Relaxed structures: Fm-3m Ag(100) on C2/m Y2Si2O7(110)

10 cells of Ag(100) on 3 of Y2Si2O7(110), with [001] along [1-1-2]; the film is strained by −0.2% and −4.6% in the plane and +3.4% along its normal. The learned potential PET-MAD placed the film on the substrate, for up to three pairs of terminations. DFT then relaxed up to 6 Å on each side of the interface, with the rest of the substrate held and the rest of the film rigid, and the same atoms of each slab alone.

The interface (Ag60O84Si24Y24), relaxed in r2SCAN+rVV10:
192
Lattice="-5.4169 5.6056 0 -8.7362 -5.6056 0 0 0 48" pbc="T T F"
O -9.128 -2.878 7.4
O -9.827 2.728 7.4
O -5.109 2.728 7.4
O -11.315 0.401 7.661
O -6.598 0.401 7.661
O -1.88 0.401 7.661
Y -12.317 -1.481 8.012
Y -7.6 -1.481 8.012
Y -2.882 -1.481 8.012
Si -9.954 -3.903 8.344
Si -10.653 1.703 8.344
Si -5.935 1.703 8.344
O -11.086 -2.922 9.072
O -6.369 -2.922 9.072
O -7.068 2.684 9.072
O -9.001 -4.424 9.601
O -9.7 1.182 9.601
O -4.983 1.182 9.601
O -13.012 -1.078 10.013
O -8.294 -1.078 10.013
O -3.577 -1.078 10.013
Si -13.89 0.114 10.72
Si -9.172 0.114 10.72
Si -4.455 0.114 10.72
Y -11.562 -2.514 11.215
Y -6.844 -2.514 11.215
Y -7.544 3.091 11.215
O -10.412 -0.574 11.513
O -5.694 -0.574 11.513
O -0.977 -0.574 11.513
O -7.557 -4.586 11.72
O -8.256 1.02 11.72
O -3.538 1.02 11.72
O -10.114 -3.242 12.865
O -5.396 -3.242 12.865
O -7.99 -1.589 12.894
O -3.272 -1.589 12.894
O -6.095 2.363 12.865
O -3.971 4.017 12.894
Y -11.533 0.287 13.293
Y -6.815 0.287 13.293
Y -2.098 0.287 13.293
Si -9.19 -2.243 13.766
Si -4.472 -2.243 13.766
Si -5.171 3.362 13.766
O -10.114 -1.099 14.474
O -5.396 -1.099 14.474
O -6.095 4.506 14.474
O -8.475 -3.125 14.94
O -9.174 2.48 14.94
O -4.457 2.48 14.94
O -12.253 0.454 15.407
O -7.535 0.454 15.407
O -2.818 0.454 15.407
Si -7.76 -4.007 16.115
Si -8.46 1.598 16.115
Si -3.742 1.598 16.115
Y -10.834 -0.932 16.588
Y -6.116 -0.932 16.588
Y -6.815 4.674 16.588
O -8.96 -4.662 16.986
O -6.836 -3.008 17.016
O -9.659 0.944 16.986
O -4.942 0.944 16.986
O -7.535 2.597 17.016
O -2.818 2.597 17.016
O -9.415 -1.68 18.248
O -4.697 -1.68 18.248
O -5.396 3.926 18.248
O -12.008 -0.026 18.278
O -7.291 -0.026 18.278
O -2.573 -0.026 18.278
Y -10.135 -3.756 18.676
Y -10.834 1.849 18.676
Y -6.116 1.849 18.676
Si -13.208 -0.68 19.149
Si -8.49 -0.68 19.149
Si -3.773 -0.68 19.149
O -8.715 -5.142 19.858
O -9.415 0.463 19.858
O -4.697 0.463 19.858
O -12.493 -1.563 20.324
O -7.776 -1.563 20.324
O -3.058 -1.563 20.324
O -6.137 -3.588 20.79
O -6.836 2.017 20.79
O -2.119 2.017 20.79
Si -11.779 -2.445 21.498
Si -7.061 -2.445 21.498
Si -7.76 3.161 21.498
Y -10.135 0.631 21.971
Y -5.417 0.631 21.971
Y -0.699 0.631 21.971
O -8.261 -3.099 22.37
O -10.855 -1.446 22.399
O -6.137 -1.446 22.399
O -8.96 2.506 22.37
O -4.242 2.506 22.37
O -6.836 4.16 22.399
O -13.415 -0.094 23.519
O -8.709 -0.097 23.508
O -3.986 -0.094 23.527
O -11.261 1.52 23.744
O -6.54 1.506 23.742
O -1.824 1.504 23.76
Y -5.361 3.432 24.042
Y -9.381 -2.176 24.061
Y -4.666 -2.174 24.052
Si -12.494 0.806 24.523
Si -7.777 0.79 24.509
Si -3.068 0.804 24.535
O -7.955 -3.652 25.289
O -8.642 1.94 25.285
O -3.946 1.958 25.293
O -7.222 -0.39 25.511
O -11.919 -0.325 25.56
O -2.531 -0.336 25.589
O -9.871 -1.803 26.214
O -5.104 -1.758 26.207
O -5.826 3.854 26.169
Si -6.308 -0.813 26.816
Si -1.581 -0.814 26.845
Si -11.023 -0.81 26.854
Y -8.677 -3.247 27.332
Y -9.356 2.36 27.318
Y -4.699 2.377 27.32
O -5.8 0.532 27.532
O -10.399 0.491 27.566
O -0.996 0.493 27.573
O -11.912 -1.764 27.804
O -7.139 -1.802 27.78
O -7.779 3.771 27.826
Ag -6.681 0.776 30.046
Ag -6.792 -2.049 30.112
Ag -12.356 0.777 30.149
Ag -1.027 0.783 30.092
Ag -6.56 3.563 30.09
Ag -9.631 -2.039 30.23
Ag -3.986 -2.028 30.243
Ag -9.521 0.765 30.154
Ag -3.856 0.771 30.193
Ag -3.724 3.575 30.157
Ag -8.273 -3.445 32.231
Ag -5.461 -3.426 32.242
Ag -11.001 -0.624 32.248
Ag -8.145 -0.627 32.219
Ag -5.355 -0.614 32.231
Ag -2.482 -0.633 32.234
Ag -8.017 2.146 32.218
Ag -5.22 2.194 32.201
Ag -5.098 4.976 32.207
Ag -2.373 2.161 32.251
Ag -9.631 -2.031 34.316
Ag -6.808 -2.029 34.322
Ag -3.969 -2.031 34.307
Ag -12.35 0.77 34.326
Ag -9.512 0.772 34.315
Ag -6.681 0.777 34.324
Ag -3.863 0.772 34.309
Ag -1.018 0.768 34.322
Ag -6.559 3.571 34.32
Ag -3.737 3.574 34.316
Ag -8.282 -3.433 36.438
Ag -5.452 -3.433 36.438
Ag -10.991 -0.63 36.438
Ag -8.16 -0.63 36.438
Ag -5.33 -0.63 36.438
Ag -2.499 -0.63 36.438
Ag -8.038 2.173 36.438
Ag -5.207 2.173 36.438
Ag -2.377 2.173 36.438
Ag -5.085 4.976 36.438
Ag -9.641 -2.036 38.552
Ag -6.811 -2.036 38.552
Ag -3.98 -2.036 38.552
Ag -12.35 0.766 38.552
Ag -9.519 0.766 38.552
Ag -6.689 0.766 38.552
Ag -3.858 0.767 38.552
Ag -1.027 0.766 38.552
Ag -6.566 3.569 38.552
Ag -3.736 3.569 38.552
Ag -8.288 -3.436 40.636
Ag -5.457 -3.436 40.636
Ag -10.996 -0.633 40.636
Ag -8.165 -0.633 40.636
Ag -5.335 -0.633 40.636
Ag -2.504 -0.633 40.636
Ag -8.043 2.17 40.636
Ag -5.213 2.17 40.636
Ag -2.382 2.17 40.636
Ag -5.09 4.972 40.636

The strained slab of Fm-3m Ag(100) alone (Ag60), relaxed in r2SCAN+rVV10:
60
Lattice="-5.4169 5.6056 0 -8.7362 -5.6056 0 0 0 24" pbc="T T F"
Ag -9.631 -2.03 6.763
Ag -6.801 -2.03 6.763
Ag -3.97 -2.03 6.763
Ag -12.34 0.773 6.763
Ag -9.509 0.773 6.763
Ag -6.678 0.772 6.763
Ag -3.848 0.772 6.763
Ag -1.017 0.772 6.763
Ag -6.556 3.575 6.763
Ag -3.725 3.575 6.763
Ag -8.277 -3.432 8.846
Ag -5.446 -3.432 8.846
Ag -10.985 -0.629 8.846
Ag -8.154 -0.629 8.846
Ag -5.324 -0.629 8.846
Ag -2.493 -0.629 8.846
Ag -8.032 2.174 8.846
Ag -5.202 2.173 8.846
Ag -2.371 2.174 8.846
Ag -5.08 4.976 8.846
Ag -9.63 -2.031 10.934
Ag -6.799 -2.031 10.934
Ag -3.969 -2.031 10.934
Ag -12.338 0.772 10.934
Ag -9.508 0.772 10.934
Ag -6.677 0.772 10.934
Ag -3.847 0.772 10.934
Ag -1.016 0.772 10.934
Ag -6.555 3.575 10.934
Ag -3.724 3.575 10.934
Ag -8.275 -3.432 13.056
Ag -5.444 -3.432 13.056
Ag -10.983 -0.629 13.056
Ag -8.153 -0.629 13.056
Ag -5.322 -0.629 13.056
Ag -2.491 -0.629 13.056
Ag -8.03 2.174 13.056
Ag -5.2 2.174 13.056
Ag -2.369 2.174 13.056
Ag -5.078 4.977 13.056
Ag -9.634 -2.035 15.17
Ag -6.803 -2.035 15.17
Ag -3.973 -2.035 15.17
Ag -12.342 0.767 15.17
Ag -9.512 0.767 15.17
Ag -6.681 0.767 15.17
Ag -3.85 0.767 15.17
Ag -1.02 0.767 15.17
Ag -6.559 3.57 15.17
Ag -3.728 3.57 15.17
Ag -8.28 -3.435 17.253
Ag -5.449 -3.435 17.253
Ag -10.989 -0.632 17.253
Ag -8.158 -0.632 17.253
Ag -5.327 -0.632 17.253
Ag -2.497 -0.632 17.253
Ag -8.036 2.171 17.253
Ag -5.205 2.171 17.253
Ag -2.374 2.171 17.253
Ag -5.083 4.973 17.253
